Relaxed structures: Pnma Sr2Ge(001) on Pnma SrCO3(100)

1 cell of Sr2Ge(001) on 1 of SrCO3(100), with [010] along [010]; the film is strained by +3.6% and −0.6% in the plane and −0.7% along its normal. The learned potential PET-MAD placed the film on the substrate, for up to three pairs of terminations. DFT then relaxed up to 6 Å on each side of the interface, with the rest of the substrate held and the rest of the film rigid, and the same atoms of each slab alone.

The interface (14 C, 10 Ge, 42 O and 34 Sr atoms), relaxed in r2SCAN+rVV10:
100
Lattice="5.1074 0 0 0 8.4067 0 0 0 57.6" pbc="T T F"
O 1.284 0.847 7.081
C 1.281 2.13 7.084
O 0.17 2.785 7.122
O 2.39 2.788 7.149
Sr 3.832 0.879 7.923
Sr 1.275 4.828 8.095
C 3.829 6.287 8.847
O 2.715 6.925 8.793
O 4.944 6.925 8.798
O 3.829 4.999 8.881
O 0.165 1.539 10.001
O 2.392 1.537 10.009
C 1.279 2.176 10.017
O 1.28 3.463 10.12
Sr 1.278 7.726 10.839
Sr 3.831 3.511 10.986
O 3.831 7.677 11.781
O 2.716 5.749 11.851
O 4.945 5.747 11.854
C 3.831 6.395 11.85
C 1.277 2.027 12.931
O 0.158 2.678 12.932
O 2.395 2.678 12.932
O 1.277 0.739 12.993
Sr 1.277 4.907 13.844
Sr 3.831 0.703 13.925
O 3.831 4.942 14.775
C 3.831 6.231 14.838
O 2.712 6.881 14.836
O 4.949 6.881 14.836
O 0.158 1.526 15.889
O 2.395 1.526 15.889
C 1.277 2.176 15.888
O 1.277 3.465 15.95
Sr 1.277 7.703 16.801
Sr 3.831 3.5 16.882
O 3.831 7.668 17.733
O 2.712 5.729 17.794
O 4.949 5.729 17.794
C 3.831 6.379 17.795
C 1.277 2.027 18.845
O 0.158 2.678 18.846
O 2.395 2.678 18.846
O 1.277 0.739 18.907
Sr 3.831 0.703 19.839
Sr 1.277 4.907 19.758
O 3.831 4.942 20.69
C 3.831 6.231 20.752
O 2.712 6.881 20.751
O 4.949 6.881 20.751
O 0.163 1.516 21.815
O 2.391 1.516 21.815
C 1.277 2.165 21.811
O 1.277 3.449 21.867
Sr 1.277 7.704 22.735
Sr 3.83 3.48 22.782
O 3.83 7.646 23.64
O 2.717 5.71 23.673
O 4.944 5.71 23.673
C 3.83 6.366 23.682
C 1.277 2.006 24.802
O 0.163 2.655 24.771
O 2.39 2.655 24.771
O 1.276 0.727 24.92
Sr 1.276 4.861 25.587
Sr 3.83 0.736 25.82
C 3.83 6.193 26.538
O 2.714 6.827 26.483
O 4.946 6.827 26.483
O 3.83 4.903 26.602
Sr 1.277 7.596 28.439
Sr 3.83 4.243 29.045
Ge 3.83 1.089 29.064
Sr 1.277 2.046 30.627
Ge 1.277 5.274 30.767
Sr 3.83 7.531 31.539
Sr 3.83 3.313 32.981
Ge 1.276 1.016 33.634
Sr 1.276 6.111 33.868
Sr 3.831 0.225 35.344
Ge 3.831 5.315 35.578
Sr 1.277 3.016 36.249
Sr 1.282 7.22 37.711
Ge 3.835 1.111 38.384
Sr 3.834 4.423 38.615
Sr 1.279 1.903 40.1
Ge 1.279 5.218 40.331
Sr 3.832 7.517 41.006
Sr 3.828 3.316 42.462
Ge 1.276 1.016 43.138
Sr 1.276 6.111 43.372
Sr 3.831 0.225 44.849
Ge 3.831 5.315 45.083
Sr 1.277 3.016 45.754
Sr 1.281 7.246 47.218
Ge 3.83 1.03 48.022
Sr 3.832 4.283 48.055
Ge 1.276 5.24 49.621
Sr 1.277 2.067 49.784
Sr 3.831 6.961 50.392

The strained slab of Pnma Sr2Ge(001) alone (10 Ge and 20 Sr atoms), relaxed in r2SCAN+rVV10:
30
Lattice="5.1074 0 0 0 8.4067 0 0 0 35.84" pbc="T T F"
Sr 1.277 7.786 6.882
Sr 3.83 4.266 7.484
Ge 3.829 1.095 7.655
Sr 1.278 2.053 9.223
Ge 1.275 5.307 9.252
Sr 3.834 7.479 10.045
Sr 3.833 3.297 11.521
Ge 1.275 1.039 12.2
Sr 1.276 6.135 12.434
Sr 3.83 0.248 13.911
Ge 3.831 5.339 14.145
Sr 1.277 3.039 14.815
Sr 1.281 7.244 16.277
Ge 3.835 1.134 16.95
Sr 3.833 4.447 17.181
Sr 1.279 1.927 18.666
Ge 1.279 5.242 18.897
Sr 3.832 7.541 19.572
Sr 3.828 3.339 21.028
Ge 1.275 1.039 21.704
Sr 1.276 6.135 21.938
Sr 3.83 0.248 23.415
Ge 3.831 5.339 23.649
Sr 1.277 3.039 24.32
Sr 1.28 7.27 25.785
Ge 3.83 1.053 26.588
Sr 3.831 4.306 26.621
Ge 1.275 5.263 28.187
Sr 1.277 2.091 28.35
Sr 3.831 6.985 28.958
